Relaxed surfaces of Pd3Zn10 (I-42m)

Miller indices refer to the conventional cell with roughly a = 9.0 Å, c = 9.1 Å. A slab's termination, or an adsorbate's site, needn't be the most stable one. Unless it was free, the lattice is the bulk crystal's, which may come from another functional.

A (110) slab with H added as an adsorbate (1 H, 12 Pd and 40 Zn atoms), relaxed in RPBE with the first 26 atoms held:
53
Lattice="8.0365 0 0 -2.55 7.6212 0 0 0 25.5094" pbc="T T F"
Zn 4.755 2.576 5.872
Zn 0.935 5.327 5.872
Zn 5.266 7.315 5.939
Zn 2.436 0.163 6.021
Zn -0.618 2.362 6.021
Pd 3.634 5.047 6.04
Zn 6.306 4.889 6.187
Zn 2.635 7.531 6.187
Zn 2.134 2.964 6.474
Pd 0.87 1.209 7.994
Pd 3.791 1.17 8.186
Zn 4.641 3.853 8.217
Pd -0.093 3.966 8.186
Zn 2.181 5.624 8.217
Zn 6.341 1.526 8.364
Zn -0.565 6.497 8.364
Pd 4.684 6.507 8.363
Zn 2.209 3.068 9.339
Zn 6.277 4.789 10.143
Zn 2.549 7.472 10.143
Zn 2.348 0.563 10.367
Zn -0.211 2.405 10.367
Pd 3.602 5.004 10.548
Zn 4.629 2.466 10.584
Zn 0.87 5.172 10.584
Zn 5.201 7.225 10.763
Zn 2.444 3.437 12.29
Zn 6.184 1.33 12.384
Zn -0.659 6.28 12.377
Pd 0.881 1.22 12.453
Zn 5.101 4.423 12.606
Zn 2.511 6.226 12.65
Zn 3.566 0.97 12.84
Zn -0.283 3.662 12.788
Zn 4.974 6.886 13.619
Zn 4.855 2.717 14.547
Zn 1.04 5.158 14.619
Pd 2.113 2.55 14.703
Zn -0.622 7.579 14.74
Pd 5.286 0.185 14.832
Zn -0.469 1.87 14.76
Pd -1.515 4.999 14.871
Pd 3.596 5.008 14.969
Zn 4.872 6.758 16.4
Zn 3.575 1.182 16.711
Zn -0.206 3.686 16.897
Zn 2.163 6.221 16.939
Pd 0.866 1.194 17.025
Zn 5.064 3.921 16.967
Zn 6.203 1.551 17.082
Zn 2.414 3.558 17.092
Zn -0.417 6.359 17.102
H -1.882 7.325 17.895

A (110) slab with H added as an adsorbate (1 H, 12 Pd and 40 Zn atoms), relaxed in RPBE with the first 26 atoms held:
53
Lattice="8.0365 0 0 -2.55 7.6212 0 0 0 25.5094" pbc="T T F"
Zn 4.755 2.576 5.872
Zn 0.935 5.327 5.872
Zn 5.266 7.315 5.939
Zn 2.436 0.163 6.021
Zn -0.618 2.362 6.021
Pd 3.634 5.047 6.04
Zn 6.306 4.889 6.187
Zn 2.635 7.531 6.187
Zn 2.134 2.964 6.474
Pd 0.87 1.209 7.994
Pd 3.791 1.17 8.186
Zn 4.641 3.853 8.217
Pd -0.093 3.966 8.186
Zn 2.181 5.624 8.217
Zn 6.341 1.526 8.364
Zn -0.565 6.497 8.364
Pd 4.684 6.507 8.363
Zn 2.209 3.068 9.339
Zn 6.277 4.789 10.143
Zn 2.549 7.472 10.143
Zn 2.348 0.563 10.367
Zn -0.211 2.405 10.367
Pd 3.602 5.004 10.548
Zn 4.629 2.466 10.584
Zn 0.87 5.172 10.584
Zn 5.201 7.225 10.763
Zn 2.441 3.378 12.186
Zn 6.183 1.34 12.385
Zn -0.676 6.276 12.432
Pd 0.849 1.196 12.467
Zn 5.109 4.477 12.619
Zn 2.502 6.125 12.672
Zn 3.529 0.952 12.775
Zn -0.173 3.695 12.866
Zn 4.941 6.907 13.724
Zn 4.797 2.73 14.493
Pd 2.075 2.65 14.62
Pd 5.137 0.185 14.703
Zn 1.917 0.042 14.803
Zn -0.505 1.874 14.788
Zn 1.046 5.275 14.781
Pd -1.514 4.975 14.88
Pd 3.618 5.056 15.097
Zn 5.048 6.756 16.555
Zn 3.586 1.267 16.724
Zn -0.36 3.76 16.917
Zn 2.416 3.655 17.038
Zn 5.044 3.783 16.98
Zn 2.289 6.419 16.99
Pd 0.893 1.335 17.062
Zn 6.211 1.359 17.092
Zn -0.381 6.54 17.213
H 0.934 2.939 17.933

A (110) slab with H added as an adsorbate (1 H, 12 Pd and 40 Zn atoms), relaxed in RPBE with the first 26 atoms held:
53
Lattice="8.0365 0 0 -2.55 7.6212 0 0 0 25.5094" pbc="T T F"
Zn 4.755 2.576 5.872
Zn 0.935 5.327 5.872
Zn 5.266 7.315 5.939
Zn 2.436 0.163 6.021
Zn -0.618 2.362 6.021
Pd 3.634 5.047 6.04
Zn 6.306 4.889 6.187
Zn 2.635 7.531 6.187
Zn 2.134 2.964 6.474
Pd 0.87 1.209 7.994
Pd 3.791 1.17 8.186
Zn 4.641 3.853 8.217
Pd -0.093 3.966 8.186
Zn 2.181 5.624 8.217
Zn 6.341 1.526 8.364
Zn -0.565 6.497 8.364
Pd 4.684 6.507 8.363
Zn 2.209 3.068 9.339
Zn 6.277 4.789 10.143
Zn 2.549 7.472 10.143
Zn 2.348 0.563 10.367
Zn -0.211 2.405 10.367
Pd 3.602 5.004 10.548
Zn 4.629 2.466 10.584
Zn 0.87 5.172 10.584
Zn 5.201 7.225 10.763
Zn 2.479 3.443 12.319
Zn 6.144 1.348 12.403
Zn -0.671 6.254 12.403
Pd 0.87 1.208 12.468
Zn 5.156 4.264 12.588
Zn 2.407 6.243 12.588
Zn 3.522 0.973 12.881
Zn -0.195 3.649 12.881
Zn 4.921 6.835 13.507
Zn 4.704 2.627 14.674
Pd 1.928 2.679 14.734
Pd 3.574 4.965 14.714
Zn 0.998 5.294 14.674
Zn 1.858 0.006 14.758
Zn -0.583 1.764 14.758
Pd 5.189 0.076 14.864
Pd -1.574 4.945 14.864
Zn 4.859 6.749 16.292
Zn 3.534 1.016 16.798
Zn -0.158 3.673 16.798
Pd 0.841 1.168 16.957
Zn 5.05 3.936 16.974
Zn 2.13 6.038 16.974
Zn 6.194 1.487 17.112
Zn -0.555 6.346 17.112
Zn 2.406 3.342 17.247
H 3.33 4.626 17.935

A (110) slab (12 Pd and 40 Zn atoms), relaxed in RPBE with the first 26 atoms held:
52
Lattice="8.0365 0 0 -2.55 7.6212 0 0 0 25.5094" pbc="T T F"
Zn 4.755 2.576 5.872
Zn 0.935 5.327 5.872
Zn 5.266 7.315 5.939
Zn 2.436 0.163 6.021
Zn -0.618 2.362 6.021
Pd 3.634 5.047 6.04
Zn 6.306 4.889 6.187
Zn 2.635 7.531 6.187
Zn 2.134 2.964 6.474
Pd 0.87 1.209 7.994
Pd 3.791 1.17 8.186
Zn 4.641 3.853 8.217
Pd -0.093 3.966 8.186
Zn 2.181 5.624 8.217
Zn 6.341 1.526 8.364
Zn -0.565 6.497 8.364
Pd 4.684 6.507 8.363
Zn 2.209 3.068 9.339
Zn 6.277 4.789 10.143
Zn 2.549 7.472 10.143
Zn 2.348 0.563 10.367
Zn -0.211 2.405 10.367
Pd 3.602 5.004 10.548
Zn 4.629 2.466 10.584
Zn 0.87 5.172 10.584
Zn 5.201 7.225 10.763
Zn 2.446 3.411 12.23
Zn 6.189 1.331 12.385
Zn -0.674 6.28 12.408
Pd 0.862 1.199 12.472
Zn 5.101 4.461 12.62
Zn 2.531 6.174 12.661
Zn 3.553 0.972 12.792
Zn -0.21 3.685 12.823
Zn 4.971 6.917 13.723
Zn 4.838 2.717 14.529
Pd 2.109 2.597 14.64
Zn 1.071 5.209 14.725
Pd 5.178 0.173 14.752
Zn -0.499 1.895 14.783
Zn -0.567 7.603 14.782
Pd -1.493 4.968 14.861
Pd 3.637 5.031 15.023
Zn 5.007 6.679 16.572
Zn 3.598 1.237 16.762
Pd 0.913 1.223 16.938
Zn -0.246 3.669 16.93
Zn 2.367 3.613 17.046
Zn 5.067 3.794 16.978
Zn 2.264 6.33 16.989
Zn 6.261 1.372 17.117
Zn -0.394 6.419 17.163

A (110) slab with CO added as an adsorbate (1 C, 1 O, 12 Pd and 40 Zn atoms), relaxed in RPBE with the first 26 atoms held:
54
Lattice="8.0365 0 0 -2.55 7.6212 0 0 0 25.5094" pbc="T T F"
Zn 4.755 2.576 5.872
Zn 0.935 5.327 5.872
Zn 5.266 7.315 5.939
Zn 2.436 0.163 6.021
Zn -0.618 2.362 6.021
Pd 3.634 5.047 6.04
Zn 6.306 4.889 6.187
Zn 2.635 7.531 6.187
Zn 2.134 2.964 6.474
Pd 0.87 1.209 7.994
Pd 3.791 1.17 8.186
Zn 4.641 3.853 8.217
Pd -0.093 3.966 8.186
Zn 2.181 5.624 8.217
Zn 6.341 1.526 8.364
Zn -0.565 6.497 8.364
Pd 4.684 6.507 8.363
Zn 2.209 3.068 9.339
Zn 6.277 4.789 10.143
Zn 2.549 7.472 10.143
Zn 2.348 0.563 10.367
Zn -0.211 2.405 10.367
Pd 3.602 5.004 10.548
Zn 4.629 2.466 10.584
Zn 0.87 5.172 10.584
Zn 5.201 7.225 10.763
Zn 2.481 3.446 12.349
Zn 6.156 1.35 12.394
Zn -0.673 6.266 12.394
Pd 0.875 1.215 12.451
Zn 5.145 4.325 12.583
Zn 2.469 6.251 12.583
Zn 3.511 0.949 12.866
Zn -0.214 3.631 12.866
Zn 4.921 6.836 13.511
Zn 4.747 2.667 14.578
Zn 1.023 5.348 14.579
Zn 1.793 0.038 14.776
Pd 5.231 0.13 14.819
Zn -0.533 1.712 14.776
Pd 1.905 2.645 14.767
Pd -1.536 5.002 14.819
Pd 3.582 4.976 14.853
Zn 4.873 6.768 16.325
Zn 3.532 1.107 16.684
Zn -0.072 3.7 16.684
Zn 5.145 3.99 16.94
Zn 2.152 6.146 16.941
Zn 6.154 1.552 17.042
Zn -0.48 6.329 17.042
Zn 2.558 3.554 17.114
Pd 0.866 1.202 17.229
C 0.828 1.15 19.167
O 0.783 1.086 20.32

A (110) slab with CO added as an adsorbate (1 C, 1 O, 12 Pd and 40 Zn atoms), relaxed in RPBE with the first 26 atoms held:
54
Lattice="8.0365 0 0 -2.55 7.6212 0 0 0 25.5094" pbc="T T F"
Zn 4.755 2.576 5.872
Zn 0.935 5.327 5.872
Zn 5.266 7.315 5.939
Zn 2.436 0.163 6.021
Zn -0.618 2.362 6.021
Pd 3.634 5.047 6.04
Zn 6.306 4.889 6.187
Zn 2.635 7.531 6.187
Zn 2.134 2.964 6.474
Pd 0.87 1.209 7.994
Pd 3.791 1.17 8.186
Zn 4.641 3.853 8.217
Pd -0.093 3.966 8.186
Zn 2.181 5.624 8.217
Zn 6.341 1.526 8.364
Zn -0.565 6.497 8.364
Pd 4.684 6.507 8.363
Zn 2.209 3.068 9.339
Zn 6.277 4.789 10.143
Zn 2.549 7.472 10.143
Zn 2.348 0.563 10.367
Zn -0.211 2.405 10.367
Pd 3.602 5.004 10.548
Zn 4.629 2.466 10.584
Zn 0.87 5.172 10.584
Zn 5.201 7.225 10.763
Zn 2.411 3.406 12.189
Zn 6.161 1.356 12.401
Zn -0.681 6.274 12.419
Pd 0.859 1.184 12.456
Zn 2.543 6.22 12.626
Zn 5.049 4.31 12.682
Zn 3.548 1.046 12.857
Zn -0.236 3.673 12.86
Zn 4.949 6.848 13.629
Pd 1.849 2.789 14.604
Zn 1.042 5.401 14.593
Zn 1.946 0.103 14.763
Pd 5.184 0.161 14.798
Zn -0.573 1.774 14.755
Zn 4.694 2.696 14.813
Pd -1.52 4.987 14.876
Pd 3.626 5.034 15.075
Zn 4.854 6.864 16.473
Zn -0.018 3.755 16.74
Zn 3.593 0.997 16.891
Pd 0.921 1.258 16.941
Zn 2.59 3.431 17.035
Zn 2.106 6.109 16.99
Zn 6.252 1.6 17.102
Zn 5.236 4.089 17.105
Zn -0.551 6.401 17.102
C 5.278 4.693 19.096
O 5.256 4.787 20.242

A (110) slab (12 Pd and 40 Zn atoms), relaxed in RPBE with the first 26 atoms held:
52
Lattice="8.0365 0 0 -2.55 7.6212 0 0 0 25.5094" pbc="T T F"
Zn 4.755 2.576 5.872
Zn 0.935 5.327 5.872
Zn 5.266 7.315 5.939
Zn 2.436 0.163 6.021
Zn -0.618 2.362 6.021
Pd 3.634 5.047 6.04
Zn 6.306 4.889 6.187
Zn 2.635 7.531 6.187
Zn 2.134 2.964 6.474
Pd 0.87 1.209 7.994
Pd 3.791 1.17 8.186
Zn 4.641 3.853 8.217
Pd -0.093 3.966 8.186
Zn 2.181 5.624 8.217
Zn 6.341 1.526 8.364
Zn -0.565 6.497 8.364
Pd 4.684 6.507 8.363
Zn 2.209 3.068 9.339
Zn 6.277 4.789 10.143
Zn 2.549 7.472 10.143
Zn 2.348 0.563 10.367
Zn -0.211 2.405 10.367
Pd 3.602 5.004 10.548
Zn 4.629 2.466 10.584
Zn 0.87 5.172 10.584
Zn 5.201 7.225 10.763
Zn 2.453 3.407 12.229
Zn 6.17 1.346 12.401
Zn -0.681 6.278 12.401
Pd 0.859 1.194 12.467
Zn 5.084 4.389 12.635
Zn 2.549 6.214 12.635
Zn 3.547 0.975 12.825
Zn -0.201 3.673 12.826
Zn 4.962 6.892 13.685
Pd 1.946 2.703 14.638
Zn 4.718 2.686 14.623
Zn 1.05 5.326 14.623
Zn 1.945 0.045 14.777
Pd 5.188 0.154 14.816
Zn -0.575 1.859 14.777
Pd -1.5 4.968 14.816
Pd 3.619 5.028 15.015
Zn 4.879 6.776 16.531
Zn 3.578 1.1 16.824
Zn -0.092 3.742 16.824
Pd 0.89 1.236 16.939
Zn 5.174 3.956 16.982
Zn 2.111 6.163 16.982
Zn 6.245 1.515 17.143
Zn 2.521 3.503 17.071
Zn -0.544 6.404 17.142

A (101) slab (12 Pd and 40 Zn atoms), relaxed in RPBE with the first 20 atoms held:
52
Lattice="8.0365 0 0 2.7433 7.5538 0 0 0 26.1268" pbc="T T F"
Zn 5.025 3.899 11.31
Pd 1.723 1.207 11.54
Zn 4.665 1.237 11.49
Zn 8.687 6.087 11.477
Zn 7.756 3.239 11.573
Pd 3.437 6.018 11.593
Zn 2.345 3.676 11.981
Zn 6.047 6.433 12.014
Zn 7.304 0.701 12.406
Pd 7.799 7.487 13.72
Zn 3.304 1.937 13.801
Zn 5.944 2.575 13.838
Zn 4.449 4.708 13.838
Zn 4.294 7.426 13.826
Zn 7.444 4.839 13.876
Zn 9.984 5.782 13.851
Pd 8.73 2.508 13.956
Zn 7.241 0.657 15.27
Zn 2.282 3.795 15.663
Zn 6.138 6.333 15.696
Zn 8.934 6.207 7.088
Zn 2.179 1.093 7.222
Zn 7.517 1.101 7.175
Zn 4.879 1.24 7.171
Pd 2.147 3.845 7.23
Zn 7.526 3.851 7.214
Zn 3.564 6.272 7.241
Pd 6.288 6.271 7.465
Zn 4.84 4.009 7.83
Zn 8.953 2.528 9.247
Zn 7.785 7.432 9.343
Pd 3.477 2.244 9.367
Pd 6.338 2.351 9.479
Zn 2.585 4.85 9.489
Zn 5.007 7.093 9.589
Zn 6.934 4.955 9.689
Zn 7.7 0.091 9.775
Zn 4.644 1.153 16.045
Pd 3.549 6.137 16.082
Zn 1.744 1.159 16.239
Zn 7.595 3.362 16.158
Pd 8.683 6.005 16.157
Zn 4.946 3.895 16.364
Zn 7.589 0.059 17.972
Pd 5.968 2.133 18.044
Pd 6.885 4.913 18.112
Zn 3.186 2.203 18.218
Zn 1.972 4.848 18.162
Zn 5.035 6.824 18.286
Zn 7.659 7.338 18.426
Zn 8.489 2.646 18.566
Zn 4.58 4.244 19.051

A (101) slab (12 Pd and 40 Zn atoms), relaxed in RPBE with the first 26 atoms held:
52
Lattice="8.0365 0 0 2.7433 7.5538 0 0 0 26.1268" pbc="T T F"
Zn 8.934 6.207 5.838
Zn 7.517 1.101 5.925
Zn 4.879 1.24 5.921
Zn 2.179 1.093 5.972
Pd 2.147 3.845 5.98
Zn 7.526 3.851 5.964
Zn 3.564 6.272 5.991
Pd 6.288 6.271 6.215
Zn 4.84 4.009 6.58
Zn 8.953 2.528 7.997
Pd 3.477 2.244 8.117
Zn 7.785 7.432 8.093
Pd 6.338 2.351 8.229
Zn 2.585 4.85 8.239
Zn 5.007 7.093 8.339
Zn 6.934 4.955 8.439
Zn 7.7 0.091 8.525
Zn 5.025 3.899 10.06
Zn 4.665 1.237 10.24
Zn 8.687 6.087 10.227
Pd 1.723 1.207 10.29
Zn 7.756 3.239 10.323
Pd 3.437 6.018 10.343
Zn 2.345 3.676 10.731
Zn 6.047 6.433 10.764
Zn 7.304 0.701 11.156
Zn 3.297 1.954 12.521
Zn 5.945 2.561 12.533
Pd 7.798 7.49 12.49
Zn 4.439 4.707 12.593
Zn 7.425 4.838 12.571
Zn 9.969 5.781 12.61
Zn 4.279 7.423 12.587
Pd 8.719 2.496 12.744
Zn 7.196 0.67 14.109
Zn 2.29 3.766 14.424
Zn 6.131 6.304 14.451
Zn 4.589 1.158 14.788
Pd 3.536 6.127 14.827
Zn 7.571 3.389 14.894
Pd 8.674 5.969 14.907
Zn 1.732 1.134 14.999
Zn 4.927 3.89 15.135
Zn 7.598 0.02 16.771
Pd 5.979 2.1 16.764
Zn 1.997 4.832 16.916
Pd 6.878 4.894 16.877
Zn 3.18 2.193 16.964
Zn 5.014 6.776 17.049
Zn 7.647 7.32 17.163
Zn 8.492 2.635 17.294
Zn 4.601 4.189 17.841

A (101) slab (12 Pd and 40 Zn atoms), relaxed in RPBE with the first 26 atoms held:
52
Lattice="8.0365 0 0 2.7433 7.5538 0 0 0 26.1268" pbc="T T F"
Zn 4.58 4.244 5.826
Zn 8.489 2.646 6.311
Zn 7.659 7.338 6.45
Zn 5.035 6.824 6.59
Zn 3.186 2.203 6.659
Zn 1.972 4.848 6.714
Pd 5.968 2.133 6.833
Pd 6.885 4.913 6.765
Zn 7.589 0.059 6.905
Zn 4.946 3.895 8.513
Zn 1.744 1.159 8.638
Zn 7.595 3.362 8.718
Pd 8.683 6.005 8.72
Zn 4.644 1.153 8.832
Pd 3.549 6.137 8.795
Zn 2.282 3.795 9.214
Zn 6.138 6.333 9.181
Zn 7.241 0.657 9.607
Pd 8.73 2.508 10.921
Zn 5.944 2.575 11.039
Zn 4.449 4.708 11.039
Zn 7.444 4.839 11.001
Zn 9.984 5.782 11.026
Zn 3.304 1.937 11.076
Zn 4.294 7.426 11.051
Pd 7.799 7.487 11.156
Zn 7.308 0.697 12.481
Zn 2.314 3.68 12.879
Zn 6.076 6.426 12.883
Pd 3.452 6.019 13.219
Zn 4.649 1.386 13.343
Zn 7.681 3.222 13.296
Pd 1.789 1.201 13.366
Zn 8.725 5.964 13.375
Zn 4.931 3.969 13.891
Zn 7.723 0.096 15.081
Zn 7.061 4.93 15.239
Zn 5.004 7.028 15.29
Zn 2.567 4.882 15.38
Zn 7.772 7.436 15.429
Pd 6.356 2.328 15.457
Pd 3.488 2.232 15.559
Zn 0.931 2.55 15.609
Zn 4.85 4.015 17.064
Pd 6.312 6.273 17.411
Pd 2.148 3.857 17.641
Zn 3.577 6.269 17.635
Zn 2.189 1.087 17.658
Zn 7.554 1.091 17.71
Zn 4.908 1.172 17.669
Zn 7.533 3.844 17.712
Zn 8.945 6.212 17.791

A (101) slab with H added as an adsorbate (1 H, 12 Pd and 40 Zn atoms), relaxed in RPBE with the first 26 atoms held:
53
Lattice="8.0365 0 0 2.7433 7.5538 0 0 0 26.1268" pbc="T T F"
Zn 8.934 6.207 5.838
Zn 7.517 1.101 5.925
Zn 4.879 1.24 5.921
Zn 2.179 1.093 5.972
Pd 2.147 3.845 5.98
Zn 7.526 3.851 5.964
Zn 3.564 6.272 5.991
Pd 6.288 6.271 6.215
Zn 4.84 4.009 6.58
Zn 8.953 2.528 7.997
Pd 3.477 2.244 8.117
Zn 7.785 7.432 8.093
Pd 6.338 2.351 8.229
Zn 2.585 4.85 8.239
Zn 5.007 7.093 8.339
Zn 6.934 4.955 8.439
Zn 7.7 0.091 8.525
Zn 5.025 3.899 10.06
Zn 4.665 1.237 10.24
Zn 8.687 6.087 10.227
Pd 1.723 1.207 10.29
Zn 7.756 3.239 10.323
Pd 3.437 6.018 10.343
Zn 2.345 3.676 10.731
Zn 6.047 6.433 10.764
Zn 7.304 0.701 11.156
Zn 3.306 1.935 12.484
Zn 4.448 4.714 12.539
Pd 7.823 7.474 12.489
Zn 5.967 2.547 12.555
Zn 7.407 4.823 12.633
Zn 9.96 5.805 12.631
Zn 4.254 7.413 12.551
Pd 8.709 2.504 12.719
Zn 7.23 0.672 14.213
Zn 2.337 3.798 14.385
Zn 6.126 6.385 14.437
Zn 1.838 1.174 14.815
Zn 4.624 1.192 14.76
Pd 3.572 6.109 14.804
Zn 5.046 3.835 14.942
Zn 7.745 3.341 15.045
Pd 8.653 5.96 14.954
Pd 6.05 2.108 16.772
Pd 6.61 4.985 16.8
Zn 10.185 7.193 16.848
Zn 3.257 2.193 16.998
Zn 9.473 4.494 16.985
Zn 4.942 7.154 17.074
Zn 7.557 7.372 17.147
Zn 8.628 1.899 17.292
Zn 4.035 4.686 17.334
H 6.057 3.65 17.771

A (101) slab with H added as an adsorbate (1 H, 12 Pd and 40 Zn atoms), relaxed in RPBE with the first 26 atoms held:
53
Lattice="8.0365 0 0 2.7433 7.5538 0 0 0 26.1268" pbc="T T F"
Zn 8.934 6.207 5.838
Zn 7.517 1.101 5.925
Zn 4.879 1.24 5.921
Zn 2.179 1.093 5.972
Pd 2.147 3.845 5.98
Zn 7.526 3.851 5.964
Zn 3.564 6.272 5.991
Pd 6.288 6.271 6.215
Zn 4.84 4.009 6.58
Zn 8.953 2.528 7.997
Pd 3.477 2.244 8.117
Zn 7.785 7.432 8.093
Pd 6.338 2.351 8.229
Zn 2.585 4.85 8.239
Zn 5.007 7.093 8.339
Zn 6.934 4.955 8.439
Zn 7.7 0.091 8.525
Zn 5.025 3.899 10.06
Zn 4.665 1.237 10.24
Zn 8.687 6.087 10.227
Pd 1.723 1.207 10.29
Zn 7.756 3.239 10.323
Pd 3.437 6.018 10.343
Zn 2.345 3.676 10.731
Zn 6.047 6.433 10.764
Zn 7.304 0.701 11.156
Pd 7.825 7.474 12.446
Zn 3.308 1.963 12.517
Zn 4.26 7.42 12.547
Zn 5.961 2.537 12.58
Zn 4.45 4.686 12.584
Zn 7.423 4.826 12.578
Zn 9.97 5.787 12.625
Pd 8.707 2.513 12.737
Zn 7.232 0.688 14.223
Zn 6.106 6.286 14.385
Zn 2.231 3.814 14.523
Zn 4.601 1.059 14.758
Zn 1.847 1.168 14.82
Pd 3.563 6.119 14.789
Pd 8.645 6.002 14.919
Zn 7.618 3.413 14.993
Zn 4.861 3.681 15.082
Pd 6.165 1.887 16.689
Pd 6.387 4.983 16.734
Zn 10.228 7.069 16.903
Zn 3.41 2.143 17.058
Zn 4.933 7.176 17.086
Zn 0.763 2.044 17.196
Zn 9.025 4.669 17.202
Zn 7.516 7.245 17.158
Zn 3.708 4.781 17.294
H 7.228 1.178 17.89

A (101) slab with H added as an adsorbate (1 H, 12 Pd and 40 Zn atoms), relaxed in RPBE with the first 26 atoms held:
53
Lattice="8.0365 0 0 2.7433 7.5538 0 0 0 26.1268" pbc="T T F"
Zn 8.934 6.207 5.838
Zn 7.517 1.101 5.925
Zn 4.879 1.24 5.921
Zn 2.179 1.093 5.972
Pd 2.147 3.845 5.98
Zn 7.526 3.851 5.964
Zn 3.564 6.272 5.991
Pd 6.288 6.271 6.215
Zn 4.84 4.009 6.58
Zn 8.953 2.528 7.997
Pd 3.477 2.244 8.117
Zn 7.785 7.432 8.093
Pd 6.338 2.351 8.229
Zn 2.585 4.85 8.239
Zn 5.007 7.093 8.339
Zn 6.934 4.955 8.439
Zn 7.7 0.091 8.525
Zn 5.025 3.899 10.06
Zn 4.665 1.237 10.24
Zn 8.687 6.087 10.227
Pd 1.723 1.207 10.29
Zn 7.756 3.239 10.323
Pd 3.437 6.018 10.343
Zn 2.345 3.676 10.731
Zn 6.047 6.433 10.764
Zn 7.304 0.701 11.156
Zn 3.298 1.944 12.512
Zn 7.407 4.832 12.516
Pd 7.8 7.491 12.488
Zn 5.95 2.532 12.555
Zn 4.47 4.69 12.571
Zn 9.981 5.802 12.575
Zn 4.265 7.429 12.566
Pd 8.727 2.496 12.741
Zn 7.178 0.662 14.195
Zn 2.293 3.752 14.415
Zn 6.126 6.291 14.416
Zn 4.54 1.105 14.807
Zn 7.526 3.426 14.837
Pd 8.661 5.872 14.821
Pd 3.54 6.106 14.768
Zn 1.779 1.078 14.968
Zn 4.92 3.901 15.174
Pd 6.114 2.029 16.648
Zn 3.183 2.33 16.799
Zn 7.85 0.106 16.874
Zn 2.047 4.956 16.913
Pd 6.908 4.887 16.973
Zn 4.671 6.227 17.139
Zn 8.001 7.214 17.092
Zn 8.601 2.724 17.213
H 6.467 6.307 17.879
Zn 4.875 3.705 18.125

A (101) slab with CO added as an adsorbate (1 C, 1 O, 12 Pd and 40 Zn atoms), relaxed in RPBE with the first 26 atoms held:
54
Lattice="8.0365 0 0 2.7433 7.5538 0 0 0 26.1268" pbc="T T F"
Zn 8.934 6.207 5.838
Zn 7.517 1.101 5.925
Zn 4.879 1.24 5.921
Zn 2.179 1.093 5.972
Pd 2.147 3.845 5.98
Zn 7.526 3.851 5.964
Zn 3.564 6.272 5.991
Pd 6.288 6.271 6.215
Zn 4.84 4.009 6.58
Zn 8.953 2.528 7.997
Pd 3.477 2.244 8.117
Zn 7.785 7.432 8.093
Pd 6.338 2.351 8.229
Zn 2.585 4.85 8.239
Zn 5.007 7.093 8.339
Zn 6.934 4.955 8.439
Zn 7.7 0.091 8.525
Zn 5.025 3.899 10.06
Zn 4.665 1.237 10.24
Zn 8.687 6.087 10.227
Pd 1.723 1.207 10.29
Zn 7.756 3.239 10.323
Pd 3.437 6.018 10.343
Zn 2.345 3.676 10.731
Zn 6.047 6.433 10.764
Zn 7.304 0.701 11.156
Zn 3.32 1.95 12.503
Zn 4.275 7.412 12.536
Pd 7.817 7.478 12.489
Zn 5.971 2.544 12.579
Zn 4.441 4.697 12.551
Zn 7.405 4.825 12.612
Zn 9.956 5.805 12.622
Pd 8.717 2.508 12.708
Zn 7.25 0.669 14.204
Zn 2.301 3.806 14.408
Zn 6.122 6.357 14.428
Zn 4.681 1.144 14.811
Zn 1.889 1.172 14.776
Pd 3.561 6.128 14.774
Pd 8.633 5.948 14.939
Zn 7.685 3.351 14.998
Zn 4.984 3.801 14.989
Pd 6.114 2.118 16.877
Zn 3.314 2.262 16.949
Pd 6.548 4.97 16.882
Zn 10.176 7.173 16.871
Zn 9.314 4.507 17.018
Zn 4.996 7.194 17.049
Zn 0.691 1.83 17.204
Zn 3.818 4.869 17.232
Zn 7.587 7.359 17.241
C 6.314 3.59 18.41
O 6.3 3.54 19.581

A (101) slab with CO added as an adsorbate (1 C, 1 O, 12 Pd and 40 Zn atoms), relaxed in RPBE with the first 26 atoms held:
54
Lattice="8.0365 0 0 2.7433 7.5538 0 0 0 26.1268" pbc="T T F"
Zn 8.934 6.207 5.838
Zn 7.517 1.101 5.925
Zn 4.879 1.24 5.921
Zn 2.179 1.093 5.972
Pd 2.147 3.845 5.98
Zn 7.526 3.851 5.964
Zn 3.564 6.272 5.991
Pd 6.288 6.271 6.215
Zn 4.84 4.009 6.58
Zn 8.953 2.528 7.997
Pd 3.477 2.244 8.117
Zn 7.785 7.432 8.093
Pd 6.338 2.351 8.229
Zn 2.585 4.85 8.239
Zn 5.007 7.093 8.339
Zn 6.934 4.955 8.439
Zn 7.7 0.091 8.525
Zn 5.025 3.899 10.06
Zn 4.665 1.237 10.24
Zn 8.687 6.087 10.227
Pd 1.723 1.207 10.29
Zn 7.756 3.239 10.323
Pd 3.437 6.018 10.343
Zn 2.345 3.676 10.731
Zn 6.047 6.433 10.764
Zn 7.304 0.701 11.156
Zn 3.291 1.93 12.516
Zn 5.95 2.562 12.515
Zn 4.427 4.713 12.535
Zn 7.479 4.818 12.503
Pd 7.812 7.477 12.47
Zn 9.972 5.833 12.63
Zn 4.244 7.427 12.566
Pd 8.704 2.48 12.772
Zn 7.213 0.704 14.118
Zn 6.127 6.254 14.257
Zn 2.238 3.801 14.364
Zn 4.599 1.038 14.782
Pd 3.571 6.084 14.834
Zn 1.817 1.109 14.939
Zn 7.55 3.596 14.933
Zn 4.869 3.744 14.922
Pd 8.65 6.028 14.981
Pd 6.112 2.14 16.618
Zn 7.68 0.006 16.703
Zn 3.335 2.176 16.931
Zn 2.134 4.794 16.873
Zn 5.249 6.746 16.855
Zn 8.694 2.48 17.143
Zn 7.773 7.403 17.213
Pd 7.414 4.84 17.423
Zn 4.802 4.247 17.583
C 7.667 4.798 19.34
O 7.795 4.77 20.489
